Relaxed structures from a DFT study of an adlayer of NO on Si-terminated NbSi2(10-12)

They can include metastable forms and reference structures, such as a clean host or a free molecule. Learned potentials proposed many of the starting structures, and made any amorphous part.

A slab (N15Nb27O15Si60), relaxed in rev-vdW-DF2 with the first 45 atoms held:
117
Lattice="14.3393 0 0 -4.658 10.7008 0 0 0 25" pbc="T T F"
Si 10.837 1.617 6
Si 6.56 2.243 6.037
Si -0.275 5.184 6
Si 9.787 5.81 6.037
Si 2.952 8.751 6
Si -1.325 9.377 6.037
Si 13.782 0.504 6.487
Si 2.67 4.071 6.487
Si 5.897 7.638 6.487
Nb 8.364 0.541 6.881
Si 4.105 1.081 6.863
Nb 11.592 4.108 6.881
Si 7.332 4.648 6.863
Nb 0.479 7.674 6.881
Si 10.559 8.215 6.863
Nb 0.284 2.986 7.313
Nb 3.511 6.553 7.313
Nb 6.738 10.12 7.313
Nb 1.702 0.082 7.744
Nb 4.929 3.648 7.744
Nb 8.156 7.215 7.744
Si 9.119 3.031 7.763
Si -1.993 6.598 7.763
Si 1.234 10.165 7.763
Si 12.238 1.901 8.138
Si 1.126 5.468 8.138
Si 4.353 9.035 8.138
Si 6.803 2.023 8.588
Si 2.526 2.649 8.626
Si 10.03 5.59 8.588
Si 5.753 6.216 8.626
Si -1.082 9.157 8.588
Si 8.981 9.783 8.626
Si 9.748 0.911 9.076
Si -1.364 4.478 9.076
Si 1.863 8.045 9.076
Nb 4.331 0.947 9.47
Si 0.071 1.487 9.451
Nb 7.558 4.514 9.47
Si 3.298 5.054 9.451
Nb 10.785 8.081 9.47
Si 6.525 8.621 9.451
Nb 10.589 3.393 9.901
Nb -0.523 6.96 9.901
Nb 2.704 10.526 9.901
Nb 11.997 0.437 10.276
Si 5.086 3.464 10.303
Nb 0.863 4.064 10.341
Si 8.323 7.017 10.315
Nb 4.095 7.59 10.326
Si -2.813 10.609 10.305
Si 8.235 2.291 10.684
Si 11.464 5.867 10.718
Si 0.371 9.403 10.695
Si 2.786 2.462 11.184
Si 12.782 2.98 11.229
Si 9.299 9.553 11.188
Si 6.024 6.044 11.25
Si 1.635 6.586 11.258
Si 5.016 10.185 11.295
Si 9.011 4.878 11.546
Si -2.028 8.54 11.466
Si 5.823 1.361 11.566
Si -0.813 5.252 11.942
Nb 0.328 1.405 12.025
Si 10.372 1.877 12.087
Nb 3.566 4.905 12.054
Nb 6.894 8.484 12.12
Si 2.485 9.12 12.077
Nb 9.827 7.319 12.491
Nb 3.284 0.278 12.581
Nb 6.401 3.824 12.667
Si 12.601 0.32 12.866
Si 4.146 7.659 12.867
Nb 8.002 0.831 12.967
Nb 11.118 4.435 12.957
Nb 0.158 8.152 13.084
Si 1.991 3.338 13.445
N 8.013 6.99 13.403
N 1.413 0.318 13.458
N 4.673 3.678 13.455
N -0.662 6.175 13.509
N 11.111 1.072 13.575
N 0.306 3.045 13.579
Si 8.914 3.288 13.618
Si 1.019 10.607 13.616
N 3.554 6.271 13.659
Si -3.215 9.167 13.726
Si 1.705 5.926 13.79
N 7.661 9.583 13.827
N 5.463 8.201 13.858
Si 12.882 2.705 13.971
Si -2.327 6.735 14.036
Si 5.6 10.053 14.034
Si 6.765 5.991 14.136
N 4.049 1.097 14.347
O 8.993 7.431 14.333
N -1.678 8.501 14.334
N 7.498 3.857 14.465
O 0.214 5.615 14.562
O 11.565 1.825 14.721
N 1.236 8.456 14.67
O -3.705 10.447 14.73
Si 3.834 2.835 14.822
N 8.021 1.064 14.906
N 11.348 4.64 14.891
O 5.825 7.199 14.867
O -0.19 2.666 15.046
O 2.888 6.091 14.977
O 5.192 0.588 15.082
O 6.95 9.802 15.067
O 7.463 5.037 15.322
O -2.062 7.506 15.493
O 1.928 8.692 15.599
O 7.946 1.218 16.06
O 11.39 4.644 16.078
O 4.077 3.286 16.273

A slab (N15Nb27O15Si60), relaxed in rev-vdW-DF2 with the first 45 atoms held:
117
Lattice="14.3393 0 0 -4.658 10.7008 0 0 0 25" pbc="T T F"
Si 10.837 1.617 6
Si 6.56 2.243 6.037
Si -0.275 5.184 6
Si 9.787 5.81 6.037
Si 2.952 8.751 6
Si -1.325 9.377 6.037
Si 13.782 0.504 6.487
Si 2.67 4.071 6.487
Si 5.897 7.638 6.487
Nb 8.364 0.541 6.881
Si 4.105 1.081 6.863
Nb 11.592 4.108 6.881
Si 7.332 4.648 6.863
Nb 0.479 7.674 6.881
Si 10.559 8.215 6.863
Nb 0.284 2.986 7.313
Nb 3.511 6.553 7.313
Nb 6.738 10.12 7.313
Nb 1.702 0.082 7.744
Nb 4.929 3.648 7.744
Nb 8.156 7.215 7.744
Si 9.119 3.031 7.763
Si -1.993 6.598 7.763
Si 1.234 10.165 7.763
Si 12.238 1.901 8.138
Si 1.126 5.468 8.138
Si 4.353 9.035 8.138
Si 6.803 2.023 8.588
Si 2.526 2.649 8.626
Si 10.03 5.59 8.588
Si 5.753 6.216 8.626
Si -1.082 9.157 8.588
Si 8.981 9.783 8.626
Si 9.748 0.911 9.076
Si -1.364 4.478 9.076
Si 1.863 8.045 9.076
Nb 4.331 0.947 9.47
Si 0.071 1.487 9.451
Nb 7.558 4.514 9.47
Si 3.298 5.054 9.451
Nb 10.785 8.081 9.47
Si 6.525 8.621 9.451
Nb 10.589 3.393 9.901
Nb -0.523 6.96 9.901
Nb 2.704 10.526 9.901
Nb 11.997 0.441 10.271
Si 5.074 3.448 10.331
Si 8.333 7.019 10.313
Nb 4.1 7.603 10.324
Si -2.8 10.605 10.299
Nb 0.894 4.07 10.428
Si 8.223 2.293 10.704
Si 11.446 5.863 10.719
Si 0.345 9.414 10.705
Si 2.849 2.437 11.144
Si 12.768 2.965 11.243
Si 6.027 6.051 11.226
Si 1.661 6.655 11.226
Si 9.299 9.569 11.167
Si 5.028 10.196 11.296
Si -2.043 8.517 11.466
Si 5.778 1.381 11.604
Si 8.953 4.871 11.577
Nb 0.353 1.383 12.03
Si -0.835 5.289 11.97
Si 10.409 1.913 12.114
Nb 3.583 4.963 12.065
Nb 6.895 8.497 12.123
Si 2.479 9.159 12.092
Nb 3.334 0.236 12.47
Nb 9.824 7.345 12.493
Nb 6.482 3.824 12.572
Si 12.655 0.268 12.896
Si 4.107 7.678 12.876
Nb 8.034 0.828 12.987
Nb 11.071 4.51 12.995
Si 1.424 3.716 13.075
Nb 0.171 8.209 13.123
N 1.433 0.337 13.42
N 8.02 6.971 13.402
N 4.679 3.735 13.513
N -0.703 6.242 13.539
Si 5.666 0.076 13.63
N 11.199 1.094 13.56
Si 8.88 3.301 13.612
N 3.482 6.307 13.686
Si -3.236 9.241 13.715
N 0.066 2.88 13.765
N 5.453 8.199 13.836
Si 1.606 6.062 13.898
N 7.667 9.547 13.869
Si -2.352 6.848 14.023
Si 5.59 10.061 14.015
Si 6.757 5.977 14.105
Si 3.319 2.752 14.208
Si 12.72 3.035 14.274
O 8.997 7.405 14.337
N -1.691 8.581 14.322
N 3.735 1.075 14.392
N 7.456 3.839 14.476
O 0.1 5.685 14.668
N 1.213 8.573 14.714
O -3.68 10.529 14.734
O 11.648 1.789 14.755
O 5.813 7.184 14.835
N 7.978 1.061 14.921
N 10.969 4.875 14.925
O 5.066 0.917 14.969
O 4.351 3.825 15
O 2.846 6.171 15.024
O 6.911 9.806 15.078
O -0.282 2.832 15.281
O 7.38 5.026 15.33
O -2.126 7.593 15.497
O 1.895 8.806 15.653
O 7.882 1.224 16.075
O 10.798 4.998 16.092

A slab (N15Nb27O15Si60), relaxed in rev-vdW-DF2 with the first 45 atoms held:
117
Lattice="14.3393 0 0 -4.658 10.7008 0 0 0 25" pbc="T T F"
Si 10.837 1.617 6
Si 6.56 2.243 6.037
Si -0.275 5.184 6
Si 9.787 5.81 6.037
Si 2.952 8.751 6
Si -1.325 9.377 6.037
Si 13.782 0.504 6.487
Si 2.67 4.071 6.487
Si 5.897 7.638 6.487
Nb 8.364 0.541 6.881
Si 4.105 1.081 6.863
Nb 11.592 4.108 6.881
Si 7.332 4.648 6.863
Nb 0.479 7.674 6.881
Si 10.559 8.215 6.863
Nb 0.284 2.986 7.313
Nb 3.511 6.553 7.313
Nb 6.738 10.12 7.313
Nb 1.702 0.082 7.744
Nb 4.929 3.648 7.744
Nb 8.156 7.215 7.744
Si 9.119 3.031 7.763
Si -1.993 6.598 7.763
Si 1.234 10.165 7.763
Si 12.238 1.901 8.138
Si 1.126 5.468 8.138
Si 4.353 9.035 8.138
Si 6.803 2.023 8.588
Si 2.526 2.649 8.626
Si 10.03 5.59 8.588
Si 5.753 6.216 8.626
Si -1.082 9.157 8.588
Si 8.981 9.783 8.626
Si 9.748 0.911 9.076
Si -1.364 4.478 9.076
Si 1.863 8.045 9.076
Nb 4.331 0.947 9.47
Si 0.071 1.487 9.451
Nb 7.558 4.514 9.47
Si 3.298 5.054 9.451
Nb 10.785 8.081 9.47
Si 6.525 8.621 9.451
Nb 10.589 3.393 9.901
Nb -0.523 6.96 9.901
Nb 2.704 10.526 9.901
Nb 11.981 0.453 10.287
Si 5.064 3.458 10.316
Nb 0.864 4.049 10.298
Si 8.333 7.023 10.265
Nb 4.114 7.597 10.308
Si -2.796 10.608 10.279
Si 8.247 2.298 10.691
Si 11.485 5.837 10.707
Si 0.343 9.41 10.66
Si 12.824 2.907 11
Si 2.748 2.446 11.228
Si 5.979 5.965 11.173
Si 1.67 6.541 11.201
Si 9.222 9.562 11.153
Si 4.968 10.167 11.244
Si 9.053 4.926 11.535
Si 5.827 1.373 11.571
Si -2.025 8.423 11.627
Si 10.453 1.831 12.041
Nb 6.873 8.48 11.993
Nb 0.366 1.297 12.14
Nb 3.566 4.912 12.091
Si 2.498 9.096 12.084
Si -0.554 4.565 12.478
Nb 3.226 0.221 12.559
Nb 9.696 7.427 12.557
Nb 6.385 3.856 12.704
Si 12.424 0.123 12.912
Si 4.309 7.828 12.859
Nb 8.007 0.897 12.987
Nb 11.129 4.367 12.954
Nb 0.239 8.07 12.968
N 7.851 7.073 13.125
N 1.416 0.039 13.369
N 0.238 3.204 13.47
Si 2.012 3.406 13.504
N 4.665 3.645 13.482
Si 8.904 3.294 13.579
N -0.413 6.025 13.598
N 3.804 6.374 13.611
Si -2.109 6.839 13.572
Si 1.012 10.523 13.575
Si 1.875 6.143 13.893
N 5.606 8.441 13.924
Si 12.499 2.375 14.077
Si 6.818 6.159 14.148
O 9.877 8.54 14.143
N 4.025 1.038 14.32
N 11.498 0.171 14.439
N 7.572 4.04 14.418
Si 5.232 10.153 14.37
Si 3.843 2.775 14.843
O -0.383 2.852 14.788
O 0.468 5.663 14.758
N 0.573 8.414 14.84
Si -3.46 9.683 14.786
N 7.812 1.296 14.875
N 11.043 4.726 14.867
O 5.986 7.432 14.932
O 5.167 0.512 15.04
O 3.146 6.368 14.962
N -2.13 8.102 14.997
O 11.654 1.401 15.196
O 7.647 5.224 15.267
O 7.652 1.527 16.01
O 10.96 4.889 16.027
O 0.665 8.542 16
O -1.75 7.86 16.134
O -3.572 10.389 16.142
O 4.137 3.217 16.287
N 4.864 9.771 16.28
O 3.843 9.27 16.588

A slab (N16Nb27O16Si60), relaxed in rev-vdW-DF2 with the first 45 atoms held:
119
Lattice="14.3393 0 0 -4.658 10.7008 0 0 0 25" pbc="T T F"
Si 10.837 1.617 6
Si 6.56 2.243 6.037
Si -0.275 5.184 6
Si 9.787 5.81 6.037
Si 2.952 8.751 6
Si -1.325 9.377 6.037
Si 13.782 0.504 6.487
Si 2.67 4.071 6.487
Si 5.897 7.638 6.487
Nb 8.364 0.541 6.881
Si 4.105 1.081 6.863
Nb 11.592 4.108 6.881
Si 7.332 4.648 6.863
Nb 0.479 7.674 6.881
Si 10.559 8.215 6.863
Nb 0.284 2.986 7.313
Nb 3.511 6.553 7.313
Nb 6.738 10.12 7.313
Nb 1.702 0.082 7.744
Nb 4.929 3.648 7.744
Nb 8.156 7.215 7.744
Si 9.119 3.031 7.763
Si -1.993 6.598 7.763
Si 1.234 10.165 7.763
Si 12.238 1.901 8.138
Si 1.126 5.468 8.138
Si 4.353 9.035 8.138
Si 6.803 2.023 8.588
Si 2.526 2.649 8.626
Si 10.03 5.59 8.588
Si 5.753 6.216 8.626
Si -1.082 9.157 8.588
Si 8.981 9.783 8.626
Si 9.748 0.911 9.076
Si -1.364 4.478 9.076
Si 1.863 8.045 9.076
Nb 4.331 0.947 9.47
Si 0.071 1.487 9.451
Nb 7.558 4.514 9.47
Si 3.298 5.054 9.451
Nb 10.785 8.081 9.47
Si 6.525 8.621 9.451
Nb 10.589 3.393 9.901
Nb -0.523 6.96 9.901
Nb 2.704 10.526 9.901
Si 8.311 7.009 10.221
Si 5.097 3.478 10.308
Nb 4.109 7.567 10.325
Si -2.771 10.617 10.263
Nb 11.991 0.452 10.512
Nb 0.887 4.007 10.504
Si 8.273 2.31 10.724
Si 11.401 5.846 10.727
Si 0.343 9.431 10.657
Si 9.285 9.564 11.123
Si 2.855 2.432 11.21
Si 12.765 3.028 11.168
Si 5.968 5.962 11.206
Si 4.899 10.098 11.153
Si 1.663 6.568 11.279
Si 5.853 1.389 11.55
Si 9.104 4.851 11.604
Si -2.065 8.448 11.57
Si -0.794 5.428 11.869
Nb 6.949 8.531 12.026
Nb 0.441 1.368 12.073
Si 10.401 1.793 12.133
Nb 3.603 4.909 12.122
Si 2.484 9.089 12.086
Nb 9.74 7.301 12.299
Nb 3.236 0.207 12.516
Nb 6.493 3.86 12.69
N 0.589 3.334 12.77
Si 4.21 7.759 12.91
Nb 0.16 8.118 12.938
N 7.118 10.459 12.907
Nb 7.981 0.826 12.989
Nb 11.405 4.675 13.214
N 7.965 7.217 13.177
N 1.383 0.08 13.358
N 4.738 3.683 13.422
N 10.577 2.752 13.64
N -0.908 6.203 13.557
Si 0.977 10.539 13.575
Si 8.919 3.231 13.668
N 3.623 6.347 13.695
N 5.602 8.36 13.821
Si 1.671 5.981 13.854
Si -2.333 7.486 13.866
O 13.324 1.627 13.972
Si 5.555 10.215 14.018
Si -0.738 3.309 14.091
Si 1.777 3.489 14.117
Si 6.925 6.19 14.079
O 10.394 8.19 14.071
N 4.029 1.105 14.23
Si 12.605 0.221 14.398
N 7.62 3.991 14.52
O 0.032 5.719 14.559
Si -3.717 9.733 14.623
N 0.84 8.429 14.724
Si 3.938 2.841 14.775
N 7.819 1.255 14.873
N 10.827 5.36 14.934
O 5.977 7.382 14.863
O 5.079 0.487 15.039
O 2.881 6.38 14.979
O 0.531 3.266 15.223
O 7.691 5.249 15.241
O 9.14 10.116 15.207
O 11.221 0.058 15.28
N -2.212 8.815 15.399
N 4.012 9.527 15.485
O 1.333 8.628 15.779
O 7.688 1.476 16.017
O 10.505 5.743 16.006
O 4.305 3.196 16.23
O -1.45 9.04 16.322
O 4.012 9.903 16.575

A slab (N16Nb27O16Si60), relaxed in rev-vdW-DF2 with the first 45 atoms held:
119
Lattice="14.3393 0 0 -4.658 10.7008 0 0 0 25" pbc="T T F"
Si 10.837 1.617 6
Si 6.56 2.243 6.037
Si -0.275 5.184 6
Si 9.787 5.81 6.037
Si 2.952 8.751 6
Si -1.325 9.377 6.037
Si 13.782 0.504 6.487
Si 2.67 4.071 6.487
Si 5.897 7.638 6.487
Nb 8.364 0.541 6.881
Si 4.105 1.081 6.863
Nb 11.592 4.108 6.881
Si 7.332 4.648 6.863
Nb 0.479 7.674 6.881
Si 10.559 8.215 6.863
Nb 0.284 2.986 7.313
Nb 3.511 6.553 7.313
Nb 6.738 10.12 7.313
Nb 1.702 0.082 7.744
Nb 4.929 3.648 7.744
Nb 8.156 7.215 7.744
Si 9.119 3.031 7.763
Si -1.993 6.598 7.763
Si 1.234 10.165 7.763
Si 12.238 1.901 8.138
Si 1.126 5.468 8.138
Si 4.353 9.035 8.138
Si 6.803 2.023 8.588
Si 2.526 2.649 8.626
Si 10.03 5.59 8.588
Si 5.753 6.216 8.626
Si -1.082 9.157 8.588
Si 8.981 9.783 8.626
Si 9.748 0.911 9.076
Si -1.364 4.478 9.076
Si 1.863 8.045 9.076
Nb 4.331 0.947 9.47
Si 0.071 1.487 9.451
Nb 7.558 4.514 9.47
Si 3.298 5.054 9.451
Nb 10.785 8.081 9.47
Si 6.525 8.621 9.451
Nb 10.589 3.393 9.901
Nb -0.523 6.96 9.901
Nb 2.704 10.526 9.901
Nb 11.997 0.481 10.297
Si 5.096 3.431 10.275
Si 8.314 7.035 10.265
Nb 4.095 7.581 10.329
Si -2.785 10.6 10.253
Nb 0.903 4.095 10.423
Si 11.462 5.882 10.643
Si 0.34 9.415 10.675
Si 8.229 2.265 10.792
Si 2.77 2.424 11.151
Si 12.823 3.115 11.248
Si 5.993 5.981 11.185
Si 1.673 6.616 11.203
Si 9.229 9.597 11.152
Si 4.936 10.132 11.17
Si 5.839 1.297 11.61
Si 9.086 4.876 11.56
Si -2.077 8.462 11.568
Si 10.403 1.737 12
Si -0.672 5.456 11.987
Nb 0.385 1.299 12.089
Nb 3.573 4.787 12.074
Nb 6.83 8.438 12.106
Si 2.47 9.084 12.156
Nb 3.232 0.228 12.459
Nb 9.656 7.423 12.526
Nb 6.519 3.779 12.597
Si 12.44 0.563 12.873
Si 3.865 7.337 12.903
Nb 0.083 8.11 12.934
Nb 11.249 4.817 13.044
Nb 8.048 0.684 13.148
N 7.859 6.987 13.189
N -3.223 10.638 13.203
N 4.789 3.597 13.355
Si 1.257 4.053 13.48
Si 9.04 3.596 13.632
N -1.111 6.042 13.561
N 7.094 9.851 13.601
N 0.215 2.648 13.711
N 3.296 5.983 13.712
Si -2.33 7.269 13.714
Si 0.903 10.608 13.652
N 9.756 1.973 13.786
N 5.28 7.937 13.763
Si 12.126 2.526 14.076
Si 6.838 5.964 14.104
O 9.823 8.581 14.106
N 3.61 1.3 14.261
Si 3.482 3.054 14.328
Si 4.995 9.59 14.409
N 7.563 3.872 14.474
Si -3.649 9.855 14.73
O -0.696 2.777 14.805
O 1.16 5.049 14.784
O 5.709 6.99 14.8
N 0.494 8.385 14.847
O 4.868 0.887 14.881
O 10.709 1.927 14.911
N 10.787 4.832 14.948
O 6.584 9.878 14.941
N 7.445 0.925 14.98
N -2.288 8.472 15.12
Si 2.68 5.563 15.335
O 7.487 5.082 15.354
O 3.391 4.031 15.629
N 3.68 9.079 15.742
O 0.599 0.038 15.915
O 0.471 8.479 16.012
O 7.233 1.128 16.113
O 10.579 4.866 16.103
O -1.826 8.277 16.247
O 2.823 6.729 16.35
O 3.564 9.495 16.833

A slab (N16Nb27O16Si60), relaxed in rev-vdW-DF2 with the first 45 atoms held:
119
Lattice="14.3393 0 0 -4.658 10.7008 0 0 0 25" pbc="T T F"
Si 10.837 1.617 6
Si 6.56 2.243 6.037
Si -0.275 5.184 6
Si 9.787 5.81 6.037
Si 2.952 8.751 6
Si -1.325 9.377 6.037
Si 13.782 0.504 6.487
Si 2.67 4.071 6.487
Si 5.897 7.638 6.487
Nb 8.364 0.541 6.881
Si 4.105 1.081 6.863
Nb 11.592 4.108 6.881
Si 7.332 4.648 6.863
Nb 0.479 7.674 6.881
Si 10.559 8.215 6.863
Nb 0.284 2.986 7.313
Nb 3.511 6.553 7.313
Nb 6.738 10.12 7.313
Nb 1.702 0.082 7.744
Nb 4.929 3.648 7.744
Nb 8.156 7.215 7.744
Si 9.119 3.031 7.763
Si -1.993 6.598 7.763
Si 1.234 10.165 7.763
Si 12.238 1.901 8.138
Si 1.126 5.468 8.138
Si 4.353 9.035 8.138
Si 6.803 2.023 8.588
Si 2.526 2.649 8.626
Si 10.03 5.59 8.588
Si 5.753 6.216 8.626
Si -1.082 9.157 8.588
Si 8.981 9.783 8.626
Si 9.748 0.911 9.076
Si -1.364 4.478 9.076
Si 1.863 8.045 9.076
Nb 4.331 0.947 9.47
Si 0.071 1.487 9.451
Nb 7.558 4.514 9.47
Si 3.298 5.054 9.451
Nb 10.785 8.081 9.47
Si 6.525 8.621 9.451
Nb 10.589 3.393 9.901
Nb -0.523 6.96 9.901
Nb 2.704 10.526 9.901
Nb 11.996 0.478 10.326
Si 5.11 3.438 10.333
Si 8.31 7.02 10.312
Nb 4.097 7.592 10.332
Si -2.817 10.591 10.275
Nb 0.919 4.068 10.406
Si 11.468 5.901 10.669
Si 0.322 9.412 10.687
Si 8.226 2.28 10.789
Si 2.791 2.437 11.175
Si 12.81 3.114 11.243
Si 6.043 6.03 11.239
Si 1.687 6.599 11.169
Si 9.206 9.586 11.175
Si 4.929 10.139 11.22
Si -2.067 8.459 11.545
Si 5.804 1.329 11.623
Si 9.035 4.887 11.584
Nb 0.311 1.414 12.045
Si 10.379 1.786 12.022
Si -0.726 5.41 11.96
Nb 3.618 4.889 12.084
Nb 6.803 8.457 12.06
Si 2.439 9.141 12.142
Nb 3.336 0.203 12.324
Nb 9.756 7.395 12.501
Nb 6.574 3.812 12.568
Si 12.417 0.632 12.888
Si 3.88 7.499 12.91
Nb 11.223 4.788 13.029
Nb 0.079 8.064 12.997
Nb 7.989 0.744 13.133
Si 1.246 3.832 13.104
Si -3.584 9.841 13.148
N 4.778 3.7 13.514
N 7.933 7.191 13.455
N 7.052 9.934 13.611
Si 8.981 3.638 13.684
N -1.175 6.071 13.679
N 3.214 6.129 13.721
Si 0.876 10.616 13.675
N 9.699 2.018 13.797
N 0.206 2.535 13.788
Si -2.366 7.516 13.849
N 5.3 8.016 13.786
Si 3.285 2.79 14
Si 12.083 2.562 14.117
Si 1.158 5.944 14.132
Si 6.811 5.99 14.097
N 3.46 1.076 14.227
O 8.913 7.807 14.289
Si 5.326 9.728 14.378
N 7.517 3.843 14.563
O 5.659 7.005 14.791
N -3.902 10.355 14.833
O 4.708 0.742 14.928
O 10.649 1.901 14.922
O -0.707 2.733 14.862
O 4.339 3.721 14.95
N 10.623 4.804 14.896
O -0.406 5.698 14.883
N 0.517 8.441 14.855
N 7.347 0.958 14.964
O 2.579 6.089 15.041
O 6.859 9.772 15.096
O 7.378 5.092 15.373
O 1.251 0.389 15.626
N 3.892 9.475 15.634
N -2.387 7.454 15.799
O 0.765 8.603 16.001
O 7.113 1.163 16.093
O 10.392 4.855 16.055
O -2.935 8.225 16.502
O 3.844 9.915 16.736

A slab (N20Nb27O20Si60), relaxed in rev-vdW-DF2 with the first 45 atoms held:
127
Lattice="14.3393 0 0 -4.658 10.7008 0 0 0 25" pbc="T T F"
Si 10.837 1.617 6
Si 6.56 2.243 6.037
Si -0.275 5.184 6
Si 9.787 5.81 6.037
Si 2.952 8.751 6
Si -1.325 9.377 6.037
Si 13.782 0.504 6.487
Si 2.67 4.071 6.487
Si 5.897 7.638 6.487
Nb 8.364 0.541 6.881
Si 4.105 1.081 6.863
Nb 11.592 4.108 6.881
Si 7.332 4.648 6.863
Nb 0.479 7.674 6.881
Si 10.559 8.215 6.863
Nb 0.284 2.986 7.313
Nb 3.511 6.553 7.313
Nb 6.738 10.12 7.313
Nb 1.702 0.082 7.744
Nb 4.929 3.648 7.744
Nb 8.156 7.215 7.744
Si 9.119 3.031 7.763
Si -1.993 6.598 7.763
Si 1.234 10.165 7.763
Si 12.238 1.901 8.138
Si 1.126 5.468 8.138
Si 4.353 9.035 8.138
Si 6.803 2.023 8.588
Si 2.526 2.649 8.626
Si 10.03 5.59 8.588
Si 5.753 6.216 8.626
Si -1.082 9.157 8.588
Si 8.981 9.783 8.626
Si 9.748 0.911 9.076
Si -1.364 4.478 9.076
Si 1.863 8.045 9.076
Nb 4.331 0.947 9.47
Si 0.071 1.487 9.451
Nb 7.558 4.514 9.47
Si 3.298 5.054 9.451
Nb 10.785 8.081 9.47
Si 6.525 8.621 9.451
Nb 10.589 3.393 9.901
Nb -0.523 6.96 9.901
Nb 2.704 10.526 9.901
Si 5.104 3.447 10.313
Si 8.303 6.987 10.308
Nb 4.094 7.603 10.324
Si -2.8 10.583 10.26
Nb 12 0.494 10.384
Nb 0.895 4.101 10.366
Si 11.439 5.882 10.685
Si 0.341 9.425 10.655
Si 8.258 2.274 10.82
Si 2.77 2.463 11.12
Si 12.838 3.079 11.218
Si 6.049 6.042 11.219
Si 1.674 6.633 11.174
Si 9.263 9.601 11.179
Si 4.937 10.162 11.242
Si -2.089 8.441 11.543
Si 5.858 1.328 11.576
Si 9.001 4.861 11.616
Nb 0.424 1.427 12.034
Si 10.374 1.876 12.095
Nb 3.566 4.816 12.103
Si -0.814 5.498 12.131
Nb 6.812 8.471 12.068
Si 2.462 9.165 12.137
Nb 3.341 0.222 12.283
Nb 9.772 7.367 12.442
Nb 6.495 3.818 12.546
Nb 11.176 4.551 12.93
Si 3.915 7.48 12.857
Si 12.623 0.388 13.012
Si 1.136 4.121 12.997
Nb 0.096 8.27 13.04
Nb 8.001 0.714 13.148
Si -3.522 9.757 13.205
N 7.957 7.205 13.444
N 4.828 3.877 13.543
Si 5.532 0.06 13.705
N 0.376 2.659 13.73
N 3.207 6.171 13.702
N 6.902 9.928 13.682
N -0.91 6.523 13.827
N 5.303 7.982 13.762
N 9.741 1.91 13.899
N 3.408 1.333 14.004
Si 12.244 2.439 14.021
Si 6.82 5.977 13.995
Si -2.576 7.145 14.066
Si 1.289 6.154 14.194
N 9.488 10.524 14.172
Si 9.198 3.581 14.343
O 8.955 7.721 14.299
Si 2.958 2.991 14.383
N 7.465 3.738 14.412
Si 5.243 9.677 14.407
N -2.31 8.98 14.573
O 5.67 6.954 14.742
O 4.587 0.969 14.809
O -0.585 2.822 14.763
N 11.641 4.523 14.821
O 10.846 1.779 14.92
O 4.4 3.744 14.873
N 0.567 8.75 14.872
N 7.244 0.829 14.952
O -0.219 6.026 15.032
O 2.703 6.14 15.105
O 7.343 5.005 15.248
O 6.764 9.669 15.165
O 14.215 0.254 15.347
N 3.769 9.327 15.602
O -2.148 9.407 15.718
N 11.019 6.959 15.876
N 2.021 2.897 15.957
O 11.841 4.397 15.995
O 0.62 8.919 16.044
O 6.977 1.009 16.093
N 9.162 3.208 16.246
O 1.379 3.761 16.501
O 3.67 9.726 16.716
O -2.988 7.604 16.8
N 1.579 1.211 16.897
O 9.157 3.952 17.15
O 0.849 1.582 17.688
